Relaxed surfaces of Zr7Ca6TcB14O42 (R-3)

Miller indices refer to the conventional cell with roughly a = 13.0 Å, c = 16.0 Å. A slab's termination, or an adsorbate's site, needn't be the most stable one. Unless it was free, the lattice is the bulk crystal's, which may come from another functional.

A (10-14) slab (28 B, 12 Ca, 84 O, 2 Tc and 14 Zr atoms, net moment 2 μB), relaxed in r2SCAN with the first 68 atoms held:
140
Lattice="12.9745 0 0 -0.0438 15.9439 0 0 0 24.1482" pbc="T T F"
O 11.836 0.587 9.049
O 1.234 0.714 9.009
O 4.474 1.105 8.968
B -0.016 9.382 9.077
O 5.763 8.604 9.28
O 3.397 8.347 9.418
O 9.111 15.527 9.424
B 4.601 15.731 9.381
Ca 11.181 3.762 9.505
B 4.664 7.831 9.543
O 0.062 8.088 9.528
Zr 11.086 11.862 9.468
O 3.463 14.979 9.624
O 5.846 15.233 9.571
O 4.831 6.508 9.94
O 7.939 6.743 9.859
O 10.308 7.1 9.864
B 9.215 14.235 9.906
Ca 2.686 2.301 10.043
Zr 2.819 10.276 10.045
O 0.725 13.939 9.989
B 9.236 6.278 10.092
O 8.116 13.488 10.185
O 10.483 13.729 10.152
O 2.02 5.555 10.332
O 12.628 5.39 10.46
Zr 7.455 8.791 10.512
B 0.917 12.683 10.505
Ca 7.405 0.71 10.558
O 9.404 5.001 10.552
O 5.456 12.482 10.561
B 0.896 4.812 10.656
O 2.179 12.18 10.677
O 6.667 4.103 10.789
O 12.785 11.909 10.858
O 4.299 3.832 10.97
B 5.581 11.2 10.991
B 5.56 3.329 11.142
O 1.022 3.53 11.086
Zr 11.997 7.221 11.135
O 10.048 11.011 11.095
Ca 12.047 15.302 11.089
O 6.824 10.622 11.188
O 4.457 10.457 11.315
O 8.969 2.283 11.495
O 11.336 2.524 11.462
Zr 3.658 5.736 11.602
B 10.216 9.734 11.555
Ca 3.792 13.711 11.604
B 10.236 1.777 11.741
O 5.752 2.073 11.658
O 1.646 9.504 11.707
O 9.144 8.912 11.783
O 11.512 9.269 11.788
O 3.014 1.033 12.023
O 0.631 0.779 12.076
O 6.415 7.924 12.119
B 1.814 8.181 12.104
Ca 8.271 12.25 12.142
O 10.341 0.485 12.223
Zr 8.365 4.15 12.179
O 3.08 7.665 12.229
B 1.876 0.281 12.267
O 0.714 7.408 12.367
B 6.493 6.63 12.57
O 5.243 15.298 12.638
O 7.616 15.425 12.598
O 2.003 14.907 12.679
O 8.561 0.429 6.615
O 6.177 0.489 6.558
O 3.74 2.937 6.848
Ca 9.197 13.225 6.824
B 7.311 15.744 6.811
O 10.822 14.918 6.857
O 0.218 14.672 7.101
B 11.945 14.167 7.245
B 3.901 4.242 7.336
O 7.374 14.444 7.265
O 3.058 5.242 7.444
Zr 5.435 2.05 7.505
O 7.375 11.769 7.564
O 4.991 12.983 7.615
O 2.628 13.127 7.694
Ca 5.752 10.315 7.796
O 11.667 12.941 7.765
Zr 10.089 0.547 7.929
O 5.266 4.267 7.854
B 3.776 12.45 7.925
O 8.112 4.367 7.986
B 8.301 10.983 8.233
O 9.544 11.505 8.224
O 9.584 2.516 8.341
B 8.307 3.057 8.283
O 3.769 11.142 8.425
Zr 1.696 14.721 8.432
O 12.871 2.672 8.51
Ca 1.927 6.831 8.497
O 7.221 2.234 8.58
O 7.952 9.79 8.749
B 0.014 1.391 8.812
Tc 6.479 13.386 8.827
O 1.212 9.983 8.875
O 11.817 10.075 8.927
Zr 6.612 5.324 8.971
O 7.635 5.937 12.72
Zr 12.839 10.689 12.677
Tc -0.003 2.626 12.819
O 5.265 6.029 12.772
B 6.463 14.621 12.835
O 11.501 6.222 12.898
Ca 4.55 9.181 13.15
O 6.58 13.34 13.137
O 12.23 13.778 13.068
Zr 4.781 1.29 13.215
O 2.708 4.87 13.222
O 9.867 13.496 13.306
O 9.907 4.509 13.423
B 11.151 5.029 13.414
B 11.145 12.955 13.365
B 2.701 3.562 13.722
O 11.339 11.645 13.663
Zr 9.363 15.464 13.718
O 1.212 11.746 13.795
O 7.788 3.07 13.884
Ca 0.725 5.696 13.851
O 3.849 2.886 13.952
O 1.486 3.029 14.031
O 12.075 4.241 14.083
Zr 1.042 13.964 14.143
O 3.42 10.771 14.201
B 2.577 11.771 14.311
O 12.074 1.568 14.382
B 7.508 1.844 14.403
O 6.259 1.341 14.545
B 12.14 0.268 14.835
O 8.63 1.092 14.792
Ca 10.25 2.788 14.823
O 2.737 13.076 14.8
O 10.891 15.582 15.032
O 0.301 15.526 15.088

A (10-14) slab with CO added as an adsorbate (28 B, 1 C, 12 Ca, 85 O, 2 Tc and 14 Zr atoms, net moment 2 μB), relaxed in r2SCAN with the first 40 atoms held:
142
Lattice="12.9745 0 0 -0.0438 15.9439 0 0 0 24.1482" pbc="T T F"
O 8.561 0.429 6.616
O 6.177 0.489 6.559
O 3.74 2.937 6.849
Ca 9.197 13.225 6.825
B 7.311 15.744 6.812
O 10.822 14.918 6.858
O 0.218 14.672 7.102
B 11.945 14.167 7.246
B 3.901 4.242 7.337
O 7.374 14.444 7.265
O 3.058 5.242 7.445
Zr 5.435 2.05 7.506
O 7.375 11.769 7.565
O 4.991 12.983 7.616
O 2.628 13.127 7.695
Ca 5.752 10.315 7.797
O 11.667 12.941 7.766
Zr 10.089 0.547 7.93
O 5.266 4.267 7.854
B 3.776 12.45 7.926
O 8.112 4.367 7.987
B 8.301 10.983 8.234
O 9.544 11.505 8.225
O 9.584 2.516 8.342
B 8.307 3.057 8.284
O 3.769 11.142 8.426
Zr 1.696 14.721 8.433
O 12.871 2.672 8.511
Ca 1.927 6.831 8.498
O 7.221 2.234 8.581
B 0.014 1.391 8.813
O 7.952 9.79 8.75
Tc 6.479 13.386 8.828
O 1.212 9.983 8.876
O 11.817 10.075 8.928
O 1.234 0.714 9.01
O 4.474 1.105 8.969
Zr 6.612 5.324 8.972
O 11.836 0.587 9.05
B -0.016 9.382 9.078
O 5.702 8.625 9.327
O 0.017 8.031 9.372
O 3.379 8.318 9.416
Zr 11.161 11.864 9.429
B 4.557 15.711 9.419
O 9.122 15.617 9.46
B 4.647 7.801 9.581
O 3.421 15.001 9.629
Ca 11.202 3.723 9.65
O 5.799 15.207 9.664
O 7.948 6.777 9.858
O 10.323 6.834 9.89
O 0.619 13.789 9.891
B 9.268 14.3 9.917
O 4.849 6.502 10.008
Zr 2.788 10.315 10.003
O 8.148 13.544 10.045
Ca 2.462 2.368 10.086
B 9.181 6.164 10.134
O 12.704 5.399 10.23
O 10.501 13.81 10.203
O 5.431 12.395 10.34
O 2.085 5.528 10.38
Zr 7.467 8.781 10.529
B 0.941 12.604 10.529
Ca 7.371 0.7 10.606
O 9.221 4.876 10.596
B 0.915 4.855 10.673
O 2.22 12.22 10.764
O 6.496 4.286 10.872
B 5.589 11.198 10.948
O 12.854 11.806 10.932
O 4.187 3.763 10.987
Zr 11.95 7.206 10.969
O 10.073 11.082 11.046
Ca 12.126 15.32 11.015
B 5.479 3.411 11.162
O 6.826 10.656 11.22
O 0.966 3.669 11.335
O 4.457 10.485 11.308
B 10.239 9.775 11.415
O 9.189 8.942 11.517
O 8.903 2.225 11.557
O 5.855 2.184 11.683
O 11.264 2.547 11.685
Zr 3.731 5.737 11.717
O 11.518 9.252 11.709
O 1.623 9.536 11.717
Ca 4.016 13.631 11.746
B 10.16 1.759 11.781
O 0.651 0.953 11.96
O 3.04 1.082 12.031
B 1.808 8.191 12.025
Ca 8.183 12.354 11.993
B 1.875 0.39 12.118
O 10.339 0.409 12.155
O 0.743 7.37 12.153
O 3.067 7.704 12.236
O 6.461 8.097 12.223
Zr 8.182 4.212 12.307
O 1.878 14.943 12.298
O 11.511 6.155 12.711
B 6.452 6.779 12.652
Zr 12.88 10.555 12.714
O 7.638 15.212 12.696
O 5.243 15.381 12.693
O 7.576 6.041 12.774
B 6.385 14.576 12.813
Tc 12.944 2.671 12.936
O 5.236 6.226 12.936
O 6.267 13.252 12.866
O 12.19 13.792 12.916
Ca 4.551 9.189 13.14
Zr 4.798 1.378 13.203
B 11.126 12.939 13.238
O 2.756 4.916 13.318
O 9.84 13.439 13.274
O 9.832 4.584 13.401
B 11.105 5.041 13.352
O 11.378 11.633 13.487
Zr 9.445 15.437 13.698
B 2.699 3.61 13.816
Ca 0.696 5.765 13.829
O 1.15 11.766 13.831
Zr 1.061 13.979 13.819
O 3.846 2.912 14.023
O 7.772 3.114 14.012
B 2.602 11.781 14.024
O 2.96 13.132 14.001
O 1.477 3.102 14.124
O 11.997 4.286 14.105
O 3.333 10.705 14.137
O -0.021 9.119 14.34
O 12.036 1.526 14.446
B 7.533 1.832 14.432
O 6.288 1.32 14.535
O 8.68 1.086 14.734
B 12.172 0.202 14.8
Ca 10.246 2.852 14.806
C 0.069 8.079 14.934
O 0.381 15.486 14.893
O 10.967 15.442 15.021

A (10-14) slab with CO added as an adsorbate (28 B, 1 C, 12 Ca, 85 O, 2 Tc and 14 Zr atoms, net moment 6 μB), relaxed in r2SCAN with the first 40 atoms held:
142
Lattice="12.9745 0 0 -0.0438 15.9439 0 0 0 24.1482" pbc="T T F"
O 8.561 0.429 6.616
O 6.177 0.489 6.559
O 3.74 2.937 6.849
Ca 9.197 13.225 6.825
B 7.311 15.744 6.812
O 10.822 14.918 6.858
O 0.218 14.672 7.102
B 11.945 14.167 7.246
B 3.901 4.242 7.337
O 7.374 14.444 7.265
O 3.058 5.242 7.445
Zr 5.435 2.05 7.506
O 7.375 11.769 7.565
O 4.991 12.983 7.616
O 2.628 13.127 7.695
Ca 5.752 10.315 7.797
O 11.667 12.941 7.766
Zr 10.089 0.547 7.93
O 5.266 4.267 7.854
B 3.776 12.45 7.926
O 8.112 4.367 7.987
B 8.301 10.983 8.234
O 9.544 11.505 8.225
O 9.584 2.516 8.342
B 8.307 3.057 8.284
O 3.769 11.142 8.426
Zr 1.696 14.721 8.433
O 12.871 2.672 8.511
Ca 1.927 6.831 8.498
O 7.221 2.234 8.581
B 0.014 1.391 8.813
O 7.952 9.79 8.75
Tc 6.479 13.386 8.828
O 1.212 9.983 8.876
O 11.817 10.075 8.928
O 1.234 0.714 9.01
O 4.474 1.105 8.969
Zr 6.612 5.324 8.972
O 11.836 0.587 9.05
B -0.016 9.382 9.078
O 3.411 8.348 9.316
O 5.73 8.667 9.376
Zr 11.155 11.875 9.387
B 4.565 15.716 9.417
B 4.669 7.834 9.544
O 0.001 8.044 9.467
O 9.143 15.582 9.458
O 5.807 15.199 9.632
Ca 11.189 3.607 9.727
O 3.42 15.022 9.657
O 7.933 6.773 9.913
B 9.285 14.271 9.92
O 4.856 6.535 9.976
Zr 2.8 10.291 10.012
O 8.186 13.478 10.012
O 0.702 13.924 9.983
O 10.286 6.886 10.122
O 12.689 5.361 10.195
B 9.151 6.166 10.242
O 10.523 13.789 10.228
Ca 2.504 2.174 10.281
O 5.421 12.359 10.326
O 2.038 5.633 10.429
Zr 7.499 8.809 10.548
B 1.054 12.691 10.459
Ca 7.39 0.683 10.622
B 0.92 4.86 10.65
O 9.192 4.855 10.628
O -0.024 11.843 10.683
O 2.297 12.258 10.743
O 4.118 3.837 10.926
O 6.448 4.274 10.853
B 5.399 3.393 11.041
B 5.593 11.179 10.963
Zr 11.992 7.116 11.071
Ca 12.048 15.37 11.124
O 1.002 3.697 11.344
O 4.469 10.434 11.318
O 6.843 10.676 11.261
O 10.454 11.136 11.267
O 5.691 2.103 11.377
O 9.034 2.192 11.505
O 9.216 9.127 11.488
B 10.362 9.785 11.528
O 11.406 2.37 11.71
Zr 3.751 5.8 11.675
O 1.436 9.553 11.722
Ca 4.115 13.674 11.769
O 0.857 0.856 11.89
B 10.232 1.639 11.886
O 11.558 9.145 11.889
O 2.978 7.762 12.099
B 1.692 8.236 12.097
Ca 8.204 12.428 12.062
B 2.042 0.289 12.275
O 3.174 1.023 12.288
Zr 8.16 4.061 12.287
O 6.692 8.068 12.284
O 10.359 0.386 12.434
O 0.665 7.394 12.434
Zr 12.716 10.831 12.441
O 2.02 14.857 12.52
O 7.752 15.167 12.53
O 5.39 15.476 12.586
O 11.437 5.819 12.684
B 6.52 6.757 12.695
B 6.477 14.618 12.725
O 6.275 13.295 12.812
Tc 0.124 2.531 12.907
O 7.528 5.87 12.853
O 5.212 6.42 12.933
O 12.313 13.398 12.885
Ca 4.63 8.992 13.103
Zr 5.044 1.483 13.236
O 2.876 4.988 13.318
B 11.038 4.721 13.386
B 11.16 12.767 13.431
O 9.958 13.401 13.441
O 7.102 2.742 13.543
O 9.772 4.207 13.517
Ca 0.691 5.409 13.646
B 2.861 3.67 13.796
O 1.157 11.483 13.754
O 11.354 11.464 13.798
Zr 1.163 13.709 13.875
O 4.02 3.011 13.996
B 2.611 11.451 14.012
Zr 9.255 15.29 14.041
O 1.624 3.167 14.069
O 11.999 4.015 14.116
O 2.995 12.796 14.053
O 3.301 10.357 14.154
B 7.354 1.68 14.415
O 12.605 1.349 14.495
O 8.632 1.27 14.709
O 6.24 1 14.802
B 12.35 0.06 14.879
Ca 10.639 2.296 14.869
O 0.349 15.06 15.028
O 10.997 15.721 15.141
C 8.028 14.324 15.695
O 7.363 13.81 16.483

A (10-14) slab with CO added as an adsorbate (28 B, 1 C, 12 Ca, 85 O, 2 Tc and 14 Zr atoms, net moment 6 μB), relaxed in r2SCAN with the first 40 atoms held:
142
Lattice="12.9745 0 0 -0.0438 15.9439 0 0 0 24.1482" pbc="T T F"
O 8.561 0.429 6.616
O 6.177 0.489 6.559
O 3.74 2.937 6.849
Ca 9.197 13.225 6.825
B 7.311 15.744 6.812
O 10.822 14.918 6.858
O 0.218 14.672 7.102
B 11.945 14.167 7.246
B 3.901 4.242 7.337
O 7.374 14.444 7.265
O 3.058 5.242 7.445
Zr 5.435 2.05 7.506
O 7.375 11.769 7.565
O 4.991 12.983 7.616
O 2.628 13.127 7.695
Ca 5.752 10.315 7.797
O 11.667 12.941 7.766
Zr 10.089 0.547 7.93
O 5.266 4.267 7.854
B 3.776 12.45 7.926
O 8.112 4.367 7.987
B 8.301 10.983 8.234
O 9.544 11.505 8.225
O 9.584 2.516 8.342
B 8.307 3.057 8.284
O 3.769 11.142 8.426
Zr 1.696 14.721 8.433
O 12.871 2.672 8.511
Ca 1.927 6.831 8.498
O 7.221 2.234 8.581
B 0.014 1.391 8.813
O 7.952 9.79 8.75
Tc 6.479 13.386 8.828
O 1.212 9.983 8.876
O 11.817 10.075 8.928
O 1.234 0.714 9.01
O 4.474 1.105 8.969
Zr 6.612 5.324 8.972
O 11.836 0.587 9.05
B -0.016 9.382 9.078
O 5.702 8.626 9.327
O 0.019 8.034 9.395
O 3.38 8.31 9.423
Zr 11.166 11.865 9.426
B 4.556 15.71 9.418
O 9.118 15.619 9.459
B 4.652 7.802 9.584
O 3.421 15.002 9.635
Ca 11.203 3.727 9.659
O 5.799 15.208 9.657
O 7.947 6.772 9.871
O 0.629 13.809 9.89
B 9.268 14.301 9.917
O 4.858 6.502 10.013
O 10.313 6.864 9.992
Zr 2.783 10.303 10.012
O 8.15 13.543 10.046
Ca 2.436 2.374 10.112
O 12.702 5.419 10.215
B 9.176 6.168 10.177
O 10.503 13.818 10.204
O 5.43 12.41 10.344
O 2.083 5.544 10.401
Zr 7.473 8.786 10.531
B 0.953 12.601 10.481
Ca 7.364 0.698 10.594
O 9.217 4.867 10.605
B 0.904 4.884 10.678
O 12.877 11.778 10.824
O 2.228 12.23 10.757
O 6.485 4.276 10.875
B 5.581 11.209 10.946
O 4.174 3.76 10.998
Zr 11.969 7.245 11.013
Ca 12.128 15.299 11.02
O 10.121 11.117 11.093
B 5.464 3.404 11.167
O 6.815 10.658 11.207
O 4.448 10.507 11.319
O 0.945 3.721 11.392
O 9.16 9.011 11.549
B 10.246 9.8 11.452
O 8.903 2.21 11.56
O 5.841 2.174 11.686
O 11.258 2.539 11.705
Zr 3.754 5.762 11.724
O 11.504 9.246 11.742
O 1.638 9.537 11.719
Ca 3.989 13.618 11.735
B 10.156 1.742 11.79
O 0.641 0.972 11.945
O 3.026 1.054 12.033
Ca 8.185 12.336 11.987
B 1.851 0.378 12.12
B 1.807 8.213 12.087
O 10.339 0.394 12.164
O 0.741 7.383 12.25
O 6.464 8.084 12.209
Zr 8.17 4.198 12.306
O 3.069 7.703 12.278
O 1.823 14.935 12.306
B 6.467 6.774 12.649
O 11.528 6.091 12.712
Zr 12.867 10.655 12.711
O 7.631 15.184 12.683
O 5.238 15.349 12.686
O 7.594 6.036 12.769
B 6.381 14.544 12.811
O 5.258 6.213 12.948
O 6.268 13.222 12.886
O 12.168 13.718 12.942
Tc 12.919 2.658 12.955
Zr 4.791 1.34 13.193
Ca 4.59 9.222 13.161
O 2.838 4.884 13.333
B 11.1 12.881 13.321
O 9.818 13.4 13.315
O 9.804 4.572 13.428
B 11.082 5.008 13.375
Ca 0.711 5.563 13.656
O 11.343 11.591 13.652
Zr 9.432 15.402 13.693
B 2.718 3.588 13.838
Zr 1.039 13.949 13.837
O 7.761 3.078 14.008
O 1.146 11.74 13.958
O 2.951 13.129 13.989
O 3.82 2.835 14.064
O 1.455 3.166 14.135
O 11.956 4.242 14.148
B 2.598 11.778 14.079
O 3.349 10.715 14.198
B 7.516 1.796 14.428
O 6.273 1.286 14.533
O 12.027 1.509 14.453
O 8.659 1.046 14.733
B 12.158 0.183 14.805
Ca 10.203 2.813 14.809
O 0.365 15.468 14.9
C 5.997 10.761 14.991
O 10.951 15.428 15.024
O 6.231 11.537 15.771

A (10-14) slab with CO added as an adsorbate (28 B, 1 C, 12 Ca, 85 O, 2 Tc and 14 Zr atoms, net moment 2 μB), relaxed in r2SCAN with the first 40 atoms held:
142
Lattice="12.9745 0 0 -0.0438 15.9439 0 0 0 24.1482" pbc="T T F"
O 8.561 0.429 6.616
O 6.177 0.489 6.559
O 3.74 2.937 6.849
Ca 9.197 13.225 6.825
B 7.311 15.744 6.812
O 10.822 14.918 6.858
O 0.218 14.672 7.102
B 11.945 14.167 7.246
B 3.901 4.242 7.337
O 7.374 14.444 7.265
O 3.058 5.242 7.445
Zr 5.435 2.05 7.506
O 7.375 11.769 7.565
O 4.991 12.983 7.616
O 2.628 13.127 7.695
Ca 5.752 10.315 7.797
O 11.667 12.941 7.766
Zr 10.089 0.547 7.93
O 5.266 4.267 7.854
B 3.776 12.45 7.926
O 8.112 4.367 7.987
B 8.301 10.983 8.234
O 9.544 11.505 8.225
O 9.584 2.516 8.342
B 8.307 3.057 8.284
O 3.769 11.142 8.426
Zr 1.696 14.721 8.433
O 12.871 2.672 8.511
Ca 1.927 6.831 8.498
O 7.221 2.234 8.581
B 0.014 1.391 8.813
O 7.952 9.79 8.75
Tc 6.479 13.386 8.828
O 1.212 9.983 8.876
O 11.817 10.075 8.928
O 1.234 0.714 9.01
O 4.474 1.105 8.969
Zr 6.612 5.324 8.972
O 11.836 0.587 9.05
B -0.016 9.382 9.078
O 5.795 8.402 9.063
O 0.023 8.023 9.341
O 3.442 8.292 9.406
B 4.561 15.706 9.412
B 4.681 7.717 9.465
Zr 11.194 11.864 9.463
O 9.122 15.613 9.45
O 3.429 15.001 9.627
O 5.807 15.21 9.643
Ca 11.228 3.7 9.656
O 7.965 6.732 9.727
O 10.338 6.846 9.834
O 4.871 6.393 9.864
O 0.651 13.802 9.893
B 9.269 14.297 9.918
Zr 2.76 10.335 10.018
Ca 2.445 2.356 10.09
B 9.222 6.144 10.053
O 8.14 13.554 10.054
O 12.703 5.39 10.198
O 10.497 13.811 10.212
O 2.097 5.442 10.287
O 5.444 12.391 10.353
O 9.262 4.864 10.529
Zr 7.478 8.771 10.492
B 0.93 12.59 10.53
Ca 7.388 0.635 10.648
O 6.571 4.196 10.637
B 0.901 4.827 10.632
O 2.228 12.213 10.769
O 4.239 3.748 10.931
B 5.614 11.176 10.91
O 12.848 11.808 10.889
Zr 11.96 7.229 10.953
O 10.061 11.06 11.043
Ca 12.162 15.287 11.027
B 5.52 3.378 11.069
O 4.511 10.4 11.207
O 6.855 10.633 11.184
O 0.957 3.657 11.321
B 10.251 9.749 11.384
O 8.94 2.2 11.499
O 9.173 8.913 11.458
O 5.926 2.222 11.684
O 11.285 2.542 11.688
Zr 3.653 5.682 11.7
O 11.505 9.206 11.657
O 1.685 9.476 11.693
B 10.195 1.735 11.763
Ca 4.024 13.653 11.763
O 0.672 0.967 11.949
O 3.063 1.093 12.037
O 0.823 7.272 12.039
B 1.86 8.144 12.002
Ca 8.223 12.349 12
B 1.893 0.394 12.116
O 6.384 8.009 12.102
O 10.372 0.396 12.15
Zr 8.265 4.161 12.254
O 3.122 7.653 12.263
O 1.89 14.956 12.279
B 6.454 6.682 12.497
O 7.622 6.009 12.593
O 5.305 15.418 12.636
O 11.518 6.168 12.691
O 7.688 15.207 12.689
O 5.29 6.021 12.753
B 6.428 14.586 12.793
Tc 12.965 2.667 12.935
Zr 12.934 10.393 12.923
O 6.292 13.267 12.858
O 12.214 13.781 12.927
Ca 4.543 9.23 13.108
Zr 4.826 1.397 13.189
O 9.88 4.546 13.346
O 2.706 4.902 13.304
B 11.146 5.043 13.327
B 11.171 12.895 13.262
O 9.874 13.421 13.281
O 11.405 11.61 13.548
Zr 9.502 15.406 13.703
B 2.701 3.589 13.812
Zr 1.088 13.981 13.823
Ca 0.676 5.892 13.872
O 1.217 11.845 13.872
O 3.885 2.946 13.997
O 7.802 3.111 13.957
B 2.653 11.863 14.003
O 3.025 13.217 13.977
O 1.514 3.024 14.121
O 12.039 4.318 14.102
O 3.427 10.804 14.051
B 7.571 1.83 14.4
C 0.176 8.882 14.38
O 6.32 1.332 14.512
O 12.072 1.528 14.453
O 8.714 1.092 14.704
B 12.21 0.205 14.819
Ca 10.305 2.836 14.801
O 0.408 15.493 14.914
O 0.384 7.87 15.032
O 10.993 15.46 15.045

A (10-14) slab with H2O added as an adsorbate (28 B, 12 Ca, 2 H, 85 O, 2 Tc and 14 Zr atoms, net moment 2 μB), relaxed in r2SCAN with the first 40 atoms held:
143
Lattice="12.9745 0 0 -0.0438 15.9439 0 0 0 24.1482" pbc="T T F"
O 8.561 0.429 6.616
O 6.177 0.489 6.559
O 3.74 2.937 6.849
Ca 9.197 13.225 6.825
B 7.311 15.744 6.812
O 10.822 14.918 6.858
O 0.218 14.672 7.102
B 11.945 14.167 7.246
B 3.901 4.242 7.337
O 7.374 14.444 7.265
O 3.058 5.242 7.445
Zr 5.435 2.05 7.506
O 7.375 11.769 7.565
O 4.991 12.983 7.616
O 2.628 13.127 7.695
Ca 5.752 10.315 7.797
O 11.667 12.941 7.766
Zr 10.089 0.547 7.93
O 5.266 4.267 7.854
B 3.776 12.45 7.926
O 8.112 4.367 7.987
B 8.301 10.983 8.234
O 9.544 11.505 8.225
O 9.584 2.516 8.342
B 8.307 3.057 8.284
O 3.769 11.142 8.426
Zr 1.696 14.721 8.433
O 12.871 2.672 8.511
Ca 1.927 6.831 8.498
O 7.221 2.234 8.581
B 0.014 1.391 8.813
O 7.952 9.79 8.75
Tc 6.479 13.386 8.828
O 1.212 9.983 8.876
O 11.817 10.075 8.928
O 1.234 0.714 9.01
O 4.474 1.105 8.969
Zr 6.612 5.324 8.972
O 11.836 0.587 9.05
B -0.016 9.382 9.078
O 5.709 8.63 9.337
O 0.016 8.032 9.389
O 3.386 8.312 9.413
Zr 11.167 11.868 9.427
B 4.561 15.714 9.407
O 9.108 15.63 9.468
B 4.657 7.805 9.584
O 3.431 14.993 9.615
Ca 11.197 3.729 9.657
O 5.799 15.205 9.656
O 7.944 6.771 9.881
O 0.633 13.813 9.891
B 9.26 14.312 9.918
O 4.86 6.507 10.016
O 10.314 6.833 9.972
Zr 2.787 10.303 10.006
O 8.148 13.542 10.044
Ca 2.464 2.399 10.076
O 12.695 5.413 10.24
B 9.17 6.153 10.177
O 10.497 13.822 10.203
O 5.439 12.376 10.318
O 2.077 5.538 10.397
Zr 7.478 8.785 10.54
B 0.969 12.605 10.478
O 9.199 4.854 10.611
Ca 7.319 0.712 10.655
B 0.902 4.872 10.683
O 2.25 12.241 10.742
O 12.896 11.779 10.823
O 6.478 4.251 10.875
B 5.597 11.189 10.948
O 4.167 3.775 10.998
Zr 11.956 7.247 11.004
Ca 12.124 15.305 11.006
O 10.141 11.127 11.113
B 5.449 3.383 11.206
O 6.834 10.658 11.227
O 4.463 10.483 11.306
O 0.951 3.699 11.378
O 9.192 9.001 11.518
B 10.27 9.804 11.453
O 8.902 2.199 11.586
Ca 4.045 13.666 11.607
O 11.261 2.537 11.698
Zr 3.752 5.751 11.718
O 1.652 9.544 11.715
B 10.161 1.738 11.795
O 5.799 2.179 11.766
O 11.529 9.259 11.751
O 0.636 0.932 12.001
O 3.03 1.074 11.952
Ca 8.204 12.351 12
B 1.877 0.378 12.092
B 1.806 8.214 12.076
O 10.361 0.392 12.17
O 0.736 7.39 12.227
O 6.469 8.104 12.239
Zr 8.141 4.187 12.312
O 3.065 7.705 12.276
O 1.881 14.925 12.277
O 5.312 15.362 12.593
O 11.513 6.131 12.721
B 6.458 6.785 12.66
Zr 12.899 10.664 12.71
O 7.691 15.127 12.683
O 7.574 6.032 12.774
B 6.416 14.527 12.771
O 6.26 13.209 12.854
Tc 12.92 2.659 12.954
O 5.242 6.233 12.95
O 12.18 13.722 12.955
Ca 4.545 9.231 13.151
Zr 4.716 1.262 13.307
O 2.805 4.912 13.333
O 9.798 4.588 13.399
B 11.07 5.03 13.357
B 11.129 12.871 13.354
O 9.843 13.374 13.359
Ca 0.693 5.602 13.664
O 11.401 11.59 13.696
Zr 9.472 15.391 13.7
B 2.705 3.613 13.833
Zr 1.051 14.003 13.817
O 1.237 11.801 13.852
O 3.81 2.868 14.049
O 7.81 3.081 14.05
O 1.449 3.171 14.145
O 11.95 4.259 14.12
B 2.665 11.873 14.144
O 3.463 10.844 14.195
O 2.938 13.257 14.261
B 7.547 1.79 14.429
O 6.306 1.285 14.519
O 12.028 1.534 14.477
O 8.687 1.025 14.726
B 12.18 0.211 14.822
Ca 10.19 2.839 14.787
H 3.517 14.941 14.785
O 3.474 15.922 14.787
O 0.414 15.525 14.916
O 11 15.42 15.034
H 2.704 0.27 15.224
